Relaxed structures from a DFT study of a Si dangling bond (backed by two Si and one O) near the interface of SiO2 on Si(001) under 1.5% biaxial compression

They can include metastable forms and reference structures, such as a clean host or a free molecule. Learned potentials proposed many of the starting structures, and made any amorphous part.

A periodic cell (H5O69Si133, charge +1), relaxed in r2SCAN:
207
Lattice="10.7253 0 0 0 10.7253 0 0.5164 0.1638 30.357" pbc="T T T"
O 2.772 8.004 0.137
O 8.212 2.626 0.216
Si 1.601 6.942 0.597
Si 3.933 9.061 0.612
Si 7.13 1.501 0.742
Si 9.329 3.701 0.745
Si 4.205 3.984 0.656
Si 7.398 7.253 0.721
Si 9.064 8.993 0.777
Si 1.3 1.107 0.996
Si 2.754 5.326 1.908
Si 8.248 5.416 1.936
Si 5.57 2.694 2.027
Si 5.552 8.024 1.959
Si 0.114 8.06 2.006
Si 2.931 10.64 2.054
Si 8.171 10.676 2.125
Si 0.082 2.645 2.188
Si 4.187 6.635 3.301
Si 4.216 1.352 3.404
Si 1.505 4.032 3.418
Si 6.895 4.081 3.367
Si 9.582 6.66 3.412
Si 1.452 9.376 3.416
Si 9.525 1.224 3.529
Si 6.755 9.39 3.452
Si 2.861 8.005 4.707
Si 8.176 8.018 4.743
Si 2.842 2.671 4.772
Si 8.197 2.699 4.769
Si 0.168 5.346 4.817
Si 5.512 5.355 4.756
Si 5.487 10.737 4.841
Si 0.174 10.674 4.871
Si 4.189 4.014 6.147
Si 1.529 6.701 6.146
Si 6.847 6.695 6.149
Si 1.506 1.337 6.178
Si 6.864 1.359 6.166
Si 9.544 3.997 6.172
Si 9.51 9.331 6.174
Si 4.138 9.357 6.153
Si 5.523 2.687 7.537
Si 8.191 5.344 7.521
Si 2.854 5.358 7.532
Si 0.159 8.012 7.525
Si 5.503 8.038 7.527
Si 2.82 10.702 7.542
Si 8.197 10.72 7.534
Si 0.153 2.66 7.553
Si 4.169 1.338 8.885
Si 9.531 1.323 8.937
Si 1.508 4.007 8.901
Si 6.865 4.016 8.924
Si 4.182 6.7 8.93
Si 9.55 6.667 8.893
Si 1.472 9.366 8.916
Si 6.833 9.393 8.903
Si 8.188 8.018 10.228
Si 2.855 2.676 10.28
Si 8.19 2.673 10.316
Si 10.888 5.327 10.271
Si 5.533 5.356 10.298
Si 2.822 8.043 10.298
Si 10.873 10.701 10.303
Si 5.491 10.751 10.271
Si 1.517 1.327 11.648
Si 9.493 9.34 11.625
Si 6.792 1.364 11.684
Si 4.199 4.013 11.674
Si 9.56 4.012 11.679
Si 1.501 6.651 11.656
Si 6.885 6.701 11.661
Si 4.154 9.428 11.655
Si 10.919 2.658 13.021
Si 10.805 7.948 12.97
Si 5.526 8.086 12.965
Si 8.104 10.661 12.964
Si 5.497 2.72 13.137
Si 2.887 5.355 13.052
Si 8.222 5.359 13.059
Si 2.833 10.752 13.084
Si 9.466 1.281 14.236
Si 1.427 9.282 14.266
Si 1.567 3.979 14.41
Si 4.25 6.775 14.374
Si 6.804 9.366 14.436
Si 4.156 1.372 14.54
Si 6.885 4.093 14.5
Si 9.531 6.681 14.492
Si 10.749 10.576 15.558
Si 8.258 2.627 15.709
Si 2.794 8.055 15.675
Si 10.951 5.312 15.766
Si 5.724 5.672 15.837
Si 8.164 8.057 15.836
Si 3.031 2.901 15.95
Si 5.505 10.724 15.86
O 1.096 0.878 16.255
Si 9.963 3.597 16.969
Si 7.156 1.129 17.125
Si 4.198 4.541 17.06
Si 1.789 6.475 17.064
Si 3.923 9.497 17.087
Si 9.306 9.602 17.11
Si 0.825 1.966 17.429
O 2.343 2.556 17.46
Si 6.828 7.028 17.479
O 3.003 5.527 17.605
O 8.239 10.734 17.636
H 3.001 10.438 17.78
H 9.556 3.972 18.331
O 6.653 1.937 18.447
O 4.962 3.962 18.37
O 1.128 7.131 18.394
O 9.869 8.869 18.461
Si 5.271 8.413 18.607
O 10.996 1.154 18.715
Si 6.236 3.341 19.127
O 7.491 4.369 19.166
O 9.477 6.308 19.164
Si 10.515 7.557 19.171
Si 7.899 5.936 19.363
O 5.867 9.693 19.473
O 4.649 7.39 19.743
Si 10.717 1.218 20.305
O 5.773 3.072 20.634
O 9.137 1.165 20.709
O 10.937 7.972 20.673
O 0.612 2.606 20.809
O 7.632 6.278 20.946
O 0.69 10.623 20.942
O 4.501 0.797 20.992
Si 5.507 10.262 20.954
O 3.179 3.022 21.227
Si 4.445 7.532 21.35
Si 4.608 2.342 21.471
Si 10.774 9.287 21.595
O 6.87 10.764 21.637
O 1.428 4.911 21.728
O 2.928 7.142 21.728
Si 8.44 0.23 21.845
Si 1.684 3.299 21.783
O 4.794 9.058 21.772
O 9.179 9.516 21.804
O 5.402 6.542 22.184
Si 6.916 6.034 22.385
Si 2.236 5.988 22.615
O 6.928 4.478 22.851
O 5.084 2.513 23.016
O 0.764 9.07 23.015
O 1.433 2.658 23.245
O 8.65 0.877 23.31
O 3.382 5.145 23.392
O 7.574 6.895 23.597
Si 6.121 3.463 23.827
O 1.317 6.63 23.771
H 1.922 2.99 24.003
Si 0.639 8.019 24.224
O 9.84 7.7 24.563
Si 7.933 1.131 24.726
O 7.115 2.518 24.669
O 5.31 4.345 24.925
Si 3.841 5.002 24.922
Si 8.409 7.128 24.959
O 6.954 10.611 25.115
O 1.33 8.647 25.522
O 2.749 3.988 25.572
O 3.868 6.427 25.668
O 9.094 1.293 25.842
O 8.539 5.729 25.784
O 7.764 8.228 25.963
O 5.251 8.672 26.026
Si 6.689 9.412 26.172
H 2.895 10.528 26.172
O 0.621 2.663 26.332
Si 4.361 7.519 26.749
Si 2.121 9.401 26.696
Si 1.901 3.494 26.843
Si 9.895 2.198 26.894
O 9.081 3.547 27.246
Si 8.714 5.122 27.268
O 3.093 8.29 27.389
O 2.814 2.497 27.734
O 1.513 4.792 27.726
O 6.774 10.077 27.659
O 4.979 4.036 27.806
O 1.074 9.951 27.801
O 5.167 6.718 27.911
O 7.337 5.254 28.094
O 9.89 5.95 28.055
O 10.137 1.277 28.213
O 5.119 1.391 28.189
Si 4.249 2.722 28.426
Si 5.774 5.315 28.434
Si 6.018 0.193 28.804
Si 0.509 5.441 28.807
Si 10.932 10.764 28.863
O 1.301 6.597 29.619
O 9.945 9.748 29.634
O 5.047 9.919 29.627
H 7.583 7.176 29.655
O 7.103 0.867 29.789
O 10.789 4.279 29.843
O 1.224 0.658 30.005
O 3.979 3.028 30.018
O 5.573 5.18 30.048

A periodic cell (H5O69Si133, charge -1), relaxed in r2SCAN:
207
Lattice="10.7253 0 0 0 10.7253 0 0.5164 0.1638 30.357" pbc="T T T"
O 2.787 8.062 0.155
O 8.201 2.66 0.257
Si 1.449 1.408 0.425
Si 4.36 4.053 0.624
Si 1.634 6.986 0.618
Si 3.874 9.204 0.656
Si 7.153 1.517 0.803
Si 9.344 3.7 0.842
Si 7.345 7.247 0.807
Si 9.007 8.959 0.79
Si 2.73 0.089 1.941
Si 2.784 5.313 1.863
Si 8.227 5.414 2.005
Si 0.109 8.088 2.007
Si 5.496 8.091 1.979
Si 0.163 2.51 2.094
Si 5.59 2.719 2.08
Si 8.203 10.682 2.156
Si 4.149 1.339 3.342
Si 1.464 4.002 3.333
Si 4.16 6.651 3.295
Si 6.892 4.087 3.436
Si 9.583 6.687 3.421
Si 1.477 9.435 3.368
Si 9.546 1.288 3.519
Si 6.748 9.417 3.46
Si 2.823 2.692 4.726
Si 2.81 8.017 4.68
Si 8.167 8.039 4.747
Si 5.449 0.044 4.811
Si 8.187 2.682 4.796
Si 0.18 5.338 4.777
Si 5.482 5.379 4.767
Si 0.163 10.684 4.845
Si 1.494 1.352 6.147
Si 4.153 4.022 6.135
Si 1.51 6.702 6.132
Si 6.833 6.713 6.148
Si 4.115 9.364 6.119
Si 6.823 1.368 6.171
Si 9.545 4.009 6.154
Si 9.503 9.357 6.165
Si 0.146 2.668 7.537
Si 5.487 2.701 7.533
Si 2.829 5.363 7.526
Si 8.183 5.351 7.505
Si 0.139 8.019 7.509
Si 5.48 8.058 7.511
Si 2.804 10.714 7.515
Si 8.172 10.73 7.524
Si 4.141 1.348 8.877
Si 9.514 1.335 8.919
Si 1.492 4.011 8.897
Si 6.847 4.027 8.905
Si 4.162 6.71 8.914
Si 9.531 6.679 8.884
Si 1.455 9.377 8.894
Si 6.814 9.402 8.895
Si 8.166 8.025 10.221
Si 2.83 2.679 10.279
Si 8.171 2.683 10.3
Si 10.869 5.336 10.261
Si 5.516 5.368 10.282
Si 2.803 8.055 10.281
Si 10.854 10.71 10.287
Si 5.471 10.763 10.261
Si 1.493 1.332 11.646
Si 1.483 6.662 11.642
Si 9.475 9.35 11.613
Si 4.134 9.438 11.642
Si 6.776 1.373 11.673
Si 4.182 4.021 11.661
Si 9.54 4.021 11.667
Si 6.863 6.708 11.653
Si 10.894 2.666 13.013
Si 2.87 5.364 13.039
Si 10.788 7.958 12.959
Si 5.504 8.095 12.956
Si 8.088 10.671 12.957
Si 5.479 2.728 13.126
Si 8.202 5.366 13.05
Si 2.812 10.758 13.077
Si 9.447 1.29 14.237
Si 1.407 9.29 14.262
Si 1.547 3.989 14.396
Si 4.229 6.785 14.365
Si 6.784 9.374 14.426
Si 4.137 1.378 14.53
Si 6.866 4.099 14.491
Si 9.513 6.689 14.479
Si 10.729 10.582 15.555
Si 8.234 2.635 15.709
Si 2.774 8.063 15.673
Si 10.934 5.322 15.756
Si 5.703 5.679 15.826
Si 8.144 8.061 15.826
Si 3.011 2.912 15.933
Si 5.486 10.731 15.854
O 1.078 0.866 16.279
Si 9.946 3.606 16.958
Si 4.178 4.549 17.045
Si 7.137 1.132 17.122
Si 1.772 6.48 17.058
Si 3.911 9.499 17.087
Si 9.284 9.604 17.099
Si 0.809 1.98 17.425
O 2.326 2.57 17.451
Si 6.812 7.027 17.47
O 2.985 5.531 17.605
O 8.222 10.739 17.637
H 2.997 10.434 17.798
H 9.556 3.979 18.326
O 4.941 3.96 18.355
O 1.109 7.13 18.394
O 6.629 1.93 18.453
O 9.851 8.872 18.454
Si 5.263 8.409 18.602
O 10.987 1.196 18.733
Si 6.212 3.341 19.117
O 7.473 4.364 19.148
O 9.458 6.312 19.165
Si 10.495 7.562 19.166
Si 7.879 5.932 19.354
O 5.871 9.685 19.469
O 4.646 7.391 19.747
Si 10.709 1.234 20.32
O 5.745 3.091 20.626
O 9.13 1.176 20.721
O 10.919 7.979 20.667
O 0.603 2.607 20.86
O 7.614 6.253 20.941
Si 5.509 10.263 20.945
O 0.681 10.627 20.932
O 4.502 0.798 20.968
O 3.165 3.003 21.264
Si 4.445 7.536 21.355
Si 4.605 2.335 21.476
Si 10.768 9.293 21.595
O 6.868 10.768 21.631
O 1.434 4.923 21.726
O 2.924 7.156 21.729
Si 1.678 3.312 21.825
O 4.792 9.065 21.768
O 9.175 9.527 21.81
Si 8.435 0.241 21.861
O 5.404 6.552 22.191
Si 6.913 6.021 22.392
Si 2.228 6.005 22.623
O 6.905 4.466 22.857
O 5.105 2.474 23.011
O 0.776 9.085 23.004
O 8.64 0.89 23.318
O 1.421 2.709 23.298
O 3.376 5.171 23.398
O 7.602 6.878 23.58
Si 6.111 3.442 23.844
O 1.285 6.645 23.755
H 1.847 3.095 24.072
Si 0.642 8.047 24.231
O 9.83 7.769 24.551
O 7.117 2.514 24.688
Si 7.979 1.151 24.767
O 5.267 4.312 24.913
Si 3.829 5.036 24.938
Si 8.43 7.117 24.954
O 7.04 10.615 25.192
O 1.371 8.659 25.504
O 2.675 4.102 25.59
O 3.937 6.479 25.636
O 8.623 5.702 25.729
O 9.191 1.36 25.804
O 7.736 8.173 25.963
O 5.249 8.755 26.053
Si 6.728 9.407 26.236
H 2.814 10.553 26.329
O 0.725 2.615 26.489
Si 4.392 7.561 26.757
Si 2.067 9.375 26.776
Si 2.008 3.486 26.933
Si 9.956 2.177 26.965
Si 8.838 5.142 27.241
O 9.146 3.551 27.256
O 3.086 8.26 27.397
O 3.096 2.524 27.619
O 5.215 4.103 27.72
O 6.861 10.004 27.736
O 0.94 9.811 27.835
O 1.65 4.71 27.913
O 10.075 5.97 27.907
O 5.256 6.769 27.873
O 5.355 1.412 28.051
O 7.491 5.388 28.083
O 10.077 1.181 28.228
Si 4.519 2.761 28.338
Si 5.921 5.396 28.421
Si 6.09 0.193 28.834
Si 0.572 5.462 28.857
Si 10.791 10.619 28.934
O 1.346 6.651 29.621
O 9.706 9.585 29.561
O 5.026 9.999 29.628
H 7.589 7.189 29.726
O 7.137 0.863 29.851
O 4.383 3.066 29.914
O 10.665 4.415 29.89
O 5.705 5.294 30.029
O 0.942 0.353 30.188

A periodic cell (H5O69Si133, charge +1), relaxed in HSE06:
207
Lattice="10.7253 0 0 0 10.7253 0 0.5164 0.1638 30.357" pbc="T T T"
O 2.776 8.016 0.165
O 8.208 2.639 0.25
Si 1.609 6.95 0.618
Si 3.937 9.071 0.633
Si 4.216 3.993 0.662
Si 7.132 1.51 0.768
Si 9.321 3.715 0.776
Si 7.404 7.264 0.757
Si 9.07 9.003 0.801
Si 1.284 1.106 1.009
Si 2.766 5.335 1.92
Si 5.569 2.703 2.044
Si 8.245 5.427 1.969
Si 5.554 8.036 1.982
Si 0.117 8.064 2.025
Si 2.926 10.646 2.069
Si 8.175 10.684 2.145
Si 0.08 2.656 2.207
Si 4.19 6.642 3.316
Si 4.212 1.362 3.415
Si 1.51 4.042 3.426
Si 6.89 4.089 3.387
Si 9.585 6.669 3.432
Si 1.452 9.384 3.43
Si 9.527 1.234 3.544
Si 6.756 9.401 3.468
Si 2.86 8.011 4.715
Si 2.84 2.679 4.781
Si 8.196 2.706 4.779
Si 0.173 5.352 4.825
Si 5.51 5.364 4.771
Si 8.176 8.027 4.754
Si 5.484 10.747 4.849
Si 0.174 10.681 4.882
Si 1.504 1.346 6.184
Si 6.861 1.369 6.171
Si 4.186 4.022 6.154
Si 9.544 4.005 6.175
Si 1.529 6.709 6.151
Si 6.846 6.705 6.156
Si 9.508 9.34 6.18
Si 4.136 9.366 6.157
Si 5.52 2.696 7.538
Si 2.852 5.366 7.535
Si 8.19 5.351 7.52
Si 0.157 8.02 7.524
Si 5.5 8.048 7.528
Si 2.818 10.71 7.542
Si 8.193 10.729 7.534
Si 0.149 2.668 7.554
Si 4.167 1.347 8.88
Si 9.527 1.332 8.934
Si 1.505 4.016 8.899
Si 6.863 4.025 8.919
Si 4.178 6.709 8.928
Si 9.548 6.676 8.888
Si 1.469 9.374 8.911
Si 6.83 9.403 8.9
Si 8.185 8.026 10.219
Si 2.852 2.684 10.271
Si 8.185 2.681 10.309
Si 10.885 5.338 10.264
Si 5.531 5.365 10.289
Si 2.816 8.052 10.291
Si 10.869 10.709 10.293
Si 5.488 10.761 10.264
Si 1.514 1.335 11.633
Si 1.497 6.661 11.648
Si 6.88 6.711 11.647
Si 9.489 9.349 11.612
Si 4.148 9.439 11.641
Si 6.787 1.373 11.677
Si 4.196 4.022 11.66
Si 9.554 4.023 11.664
Si 5.519 8.096 12.945
Si 8.101 10.667 12.949
Si 10.914 2.667 12.996
Si 2.885 5.363 13.035
Si 8.215 5.369 13.04
Si 10.8 7.961 12.957
Si 5.489 2.73 13.123
Si 2.828 10.761 13.068
Si 9.466 1.292 14.212
Si 1.423 9.297 14.253
Si 1.559 3.986 14.382
Si 4.246 6.785 14.353
Si 6.795 9.373 14.415
Si 4.147 1.379 14.523
Si 6.877 4.106 14.477
Si 9.52 6.692 14.469
Si 10.738 10.588 15.539
Si 8.252 2.638 15.673
Si 10.946 5.321 15.727
Si 2.792 8.064 15.654
Si 5.717 5.683 15.815
Si 8.143 8.057 15.814
Si 5.5 10.732 15.836
Si 3.013 2.908 15.924
O 1.072 0.873 16.271
Si 9.953 3.613 16.927
Si 4.186 4.548 17.026
Si 1.781 6.48 17.031
Si 7.152 1.143 17.091
Si 3.925 9.503 17.067
Si 9.286 9.606 17.071
Si 0.809 1.986 17.418
O 2.326 2.571 17.43
Si 6.816 7.032 17.467
O 2.994 5.533 17.569
O 8.23 10.744 17.596
H 3.003 10.445 17.752
O 4.96 3.971 18.328
H 9.53 4.01 18.277
O 6.651 1.958 18.407
O 1.108 7.13 18.354
O 9.86 8.87 18.413
Si 5.265 8.421 18.597
O 10.983 1.217 18.728
Si 6.225 3.352 19.095
O 7.479 4.38 19.147
Si 10.505 7.569 19.136
O 9.465 6.324 19.151
Si 7.893 5.942 19.352
O 5.857 9.7 19.46
O 4.651 7.403 19.737
Si 10.707 1.25 20.316
O 5.748 3.083 20.595
O 10.941 8.002 20.627
O 9.132 1.189 20.725
O 0.598 2.627 20.846
O 7.633 6.273 20.935
Si 5.501 10.273 20.938
O 0.68 10.645 20.928
O 4.497 0.807 20.971
O 3.167 3.024 21.237
Si 4.452 7.547 21.343
Si 4.602 2.349 21.45
Si 10.766 9.301 21.563
O 6.866 10.769 21.617
O 2.942 7.14 21.721
Si 8.433 0.231 21.838
Si 1.682 3.31 21.81
O 1.431 4.921 21.767
O 4.782 9.077 21.758
O 9.171 9.521 21.765
O 5.426 6.582 22.185
Si 6.929 6.047 22.38
Si 2.252 6.005 22.63
O 6.912 4.494 22.845
O 5.097 2.512 22.986
O 0.743 9.075 22.986
O 8.641 0.839 23.317
O 1.444 2.664 23.269
O 3.397 5.164 23.403
O 7.612 6.888 23.59
Si 6.119 3.46 23.809
O 1.351 6.671 23.784
H 1.915 3.01 24.028
Si 0.648 8.051 24.217
O 7.126 2.521 24.637
O 9.862 7.706 24.583
Si 7.939 1.137 24.727
O 5.3 4.31 24.923
Si 3.853 5.005 24.929
Si 8.427 7.138 24.96
O 6.956 10.636 25.157
O 1.335 8.724 25.494
O 2.739 4.025 25.589
O 3.921 6.429 25.667
O 9.108 1.324 25.828
O 8.552 5.749 25.799
O 7.767 8.244 25.946
O 5.26 8.689 26.066
Si 6.699 9.424 26.197
H 2.92 10.547 26.229
O 0.637 2.674 26.36
Si 2.126 9.412 26.706
Si 4.372 7.521 26.76
Si 9.904 2.208 26.897
Si 1.916 3.506 26.864
O 9.091 3.558 27.252
Si 8.73 5.134 27.277
O 3.078 8.268 27.37
O 2.853 2.51 27.727
O 6.79 10.074 27.69
O 5.021 4.035 27.82
O 1.527 4.78 27.775
O 1.08 9.939 27.824
O 5.168 6.717 27.927
O 7.356 5.277 28.106
O 9.912 5.953 28.06
O 10.137 1.265 28.201
O 5.139 1.393 28.208
Si 4.278 2.73 28.434
Si 5.793 5.323 28.448
Si 6.032 0.195 28.829
Si 0.516 5.447 28.835
Si 10.932 10.764 28.871
O 1.31 6.599 29.645
H 7.6 7.177 29.693
O 9.953 9.757 29.659
O 5.057 9.93 29.655
O 7.106 0.874 29.818
O 10.774 4.306 29.88
O 1.216 0.68 30.01
O 3.997 3.04 30.022
O 5.589 5.186 30.058

A periodic cell (H5O69Si133, charge +1), relaxed in HSE06:
207
Lattice="10.7253 0 0 0 10.7253 0 0.5164 0.1638 30.357" pbc="T T T"
O 2.784 8 0.187
O 8.224 2.654 0.272
Si 1.581 6.964 0.618
Si 1.738 1.509 0.688
Si 7.128 1.53 0.748
Si 7.459 7.315 0.719
Si 3.958 9.045 0.673
Si 9.368 3.715 0.779
Si 4.057 3.92 0.792
Si 9.146 9.077 0.796
Si 8.274 5.452 1.935
Si 2.699 5.364 1.989
Si 5.596 8.021 1.992
Si 0.128 8.088 2.049
Si 2.937 10.715 1.994
Si 0.221 2.657 2.104
Si 5.552 2.673 2.057
Si 8.179 10.709 2.133
Si 6.896 4.116 3.344
Si 4.22 6.643 3.322
Si 4.225 1.325 3.433
Si 9.614 1.268 3.449
Si 9.593 6.679 3.434
Si 1.496 9.442 3.379
Si 1.478 4.049 3.475
Si 6.782 9.409 3.469
Si 8.246 2.719 4.703
Si 2.881 8.049 4.681
Si 2.859 2.682 4.778
Si 5.529 5.36 4.773
Si 8.195 8.038 4.756
Si 0.193 10.699 4.846
Si 0.165 5.376 4.854
Si 5.516 10.745 4.864
Si 6.913 1.391 6.134
Si 1.557 6.74 6.133
Si 1.514 1.352 6.174
Si 4.205 4.021 6.152
Si 9.538 4.012 6.17
Si 6.86 6.714 6.153
Si 4.155 9.37 6.157
Si 9.538 9.359 6.162
Si 0.16 2.678 7.542
Si 5.558 2.7 7.52
Si 2.871 5.382 7.519
Si 8.197 5.359 7.521
Si 0.182 8.04 7.514
Si 5.515 8.053 7.529
Si 2.833 10.719 7.535
Si 8.221 10.745 7.517
Si 9.547 1.341 8.93
Si 4.194 1.355 8.864
Si 1.52 4.03 8.882
Si 6.876 4.032 8.921
Si 4.194 6.715 8.927
Si 9.569 6.688 8.874
Si 1.488 9.385 8.911
Si 6.853 9.417 8.885
Si 8.204 8.037 10.207
Si 2.872 2.695 10.252
Si 8.202 2.688 10.307
Si 0.177 5.349 10.255
Si 5.543 5.371 10.29
Si 2.833 8.059 10.29
Si 10.887 10.719 10.293
Si 5.507 10.769 10.256
Si 1.536 1.347 11.624
Si 1.511 6.668 11.646
Si 6.899 6.722 11.639
Si 4.167 9.447 11.636
Si 9.506 9.355 11.609
Si 6.803 1.379 11.674
Si 4.208 4.028 11.657
Si 9.573 4.033 11.658
Si 5.536 8.102 12.942
Si 8.117 10.673 12.947
Si 10.933 2.676 12.99
Si 2.898 5.368 13.035
Si 8.232 5.377 13.035
Si 10.814 7.967 12.957
Si 5.503 2.736 13.12
Si 2.846 10.77 13.062
Si 9.485 1.299 14.207
Si 1.439 9.305 14.248
Si 1.573 3.99 14.385
Si 4.261 6.792 14.351
Si 6.811 9.378 14.414
Si 4.161 1.387 14.523
Si 6.893 4.113 14.473
Si 9.535 6.695 14.471
Si 10.752 10.592 15.537
Si 8.269 2.643 15.668
Si 10.958 5.322 15.732
Si 2.804 8.069 15.652
Si 5.728 5.686 15.815
Si 8.154 8.058 15.816
Si 5.516 10.739 15.833
Si 3.021 2.909 15.931
O 1.081 0.87 16.285
Si 9.966 3.611 16.935
Si 4.196 4.553 17.028
Si 1.792 6.485 17.034
Si 7.168 1.15 17.088
Si 3.939 9.511 17.061
Si 9.297 9.608 17.069
Si 0.82 1.98 17.435
O 2.336 2.572 17.439
Si 6.827 7.036 17.47
O 3.007 5.541 17.571
O 8.245 10.751 17.595
H 3.022 10.455 17.75
O 4.974 3.98 18.331
H 9.532 4.014 18.279
O 6.67 1.969 18.404
O 1.117 7.13 18.36
O 9.872 8.874 18.412
Si 5.277 8.431 18.591
O 11.003 1.203 18.748
Si 6.239 3.359 19.096
Si 10.513 7.573 19.138
O 7.49 4.389 19.162
O 9.47 6.33 19.16
Si 7.899 5.951 19.368
O 5.864 9.711 19.46
O 4.663 7.412 19.732
Si 10.706 1.241 20.333
O 5.761 3.085 20.597
O 10.94 8.002 20.633
O 9.127 1.19 20.734
O 0.594 2.622 20.857
Si 5.491 10.288 20.931
O 4.486 0.821 20.958
O 7.645 6.278 20.958
O 0.662 10.639 20.973
O 3.17 3.044 21.208
Si 4.452 7.561 21.334
Si 4.599 2.362 21.437
Si 10.734 9.287 21.58
O 6.847 10.791 21.625
O 2.946 7.132 21.705
O 4.761 9.095 21.747
O 9.135 9.51 21.748
Si 8.418 0.23 21.838
Si 1.689 3.306 21.804
O 1.428 4.916 21.78
O 5.431 6.615 22.19
Si 6.926 6.066 22.398
Si 2.271 5.997 22.623
O 6.887 4.514 22.866
O 5.077 2.525 22.981
O 0.658 9.037 23.024
O 8.64 0.816 23.327
O 1.48 2.64 23.258
O 3.426 5.151 23.383
O 7.595 6.9 23.624
Si 6.101 3.462 23.813
O 1.404 6.665 23.799
H 1.949 2.992 24.017
Si 0.632 8.001 24.247
O 7.119 2.517 24.619
O 9.887 7.539 24.647
Si 7.91 1.122 24.722
Si 3.845 4.996 24.919
O 5.283 4.279 24.957
Si 8.397 7.124 25.008
O 6.894 10.635 25.124
O 1.3 8.704 25.518
O 2.717 4.029 25.575
O 3.913 6.418 25.656
O 9.049 1.298 25.859
O 8.379 5.759 25.896
O 7.82 8.316 25.947
O 5.299 8.617 26.122
H 2.99 10.481 26.12
Si 6.693 9.439 26.195
O 0.53 2.772 26.26
Si 2.154 9.411 26.675
Si 1.812 3.562 26.809
Si 4.359 7.474 26.784
Si 9.856 2.228 26.884
O 9.001 3.543 27.269
Si 8.61 5.105 27.349
O 3.077 8.257 27.367
O 2.666 2.512 27.713
O 1.445 4.854 27.704
O 6.758 10.16 27.656
O 1.168 10.033 27.789
O 4.859 3.905 27.969
O 5.071 6.604 27.963
O 9.795 5.94 28.12
O 10.208 1.333 28.188
O 7.233 5.155 28.202
O 4.902 1.282 28.35
Si 4.049 2.618 28.498
Si 5.667 5.215 28.519
Si 11.183 5.471 28.825
Si 5.992 0.178 28.855
Si 11.117 0.191 28.871
O 1.272 6.61 29.642
H 7.589 7.199 29.673
O 5.161 9.803 29.681
O 1.505 0.937 29.822
O 7.057 0.962 29.771
O 10.79 4.286 29.844
O 10.195 9.929 29.752
O 5.391 5.056 30.114
O 3.607 2.856 30.163
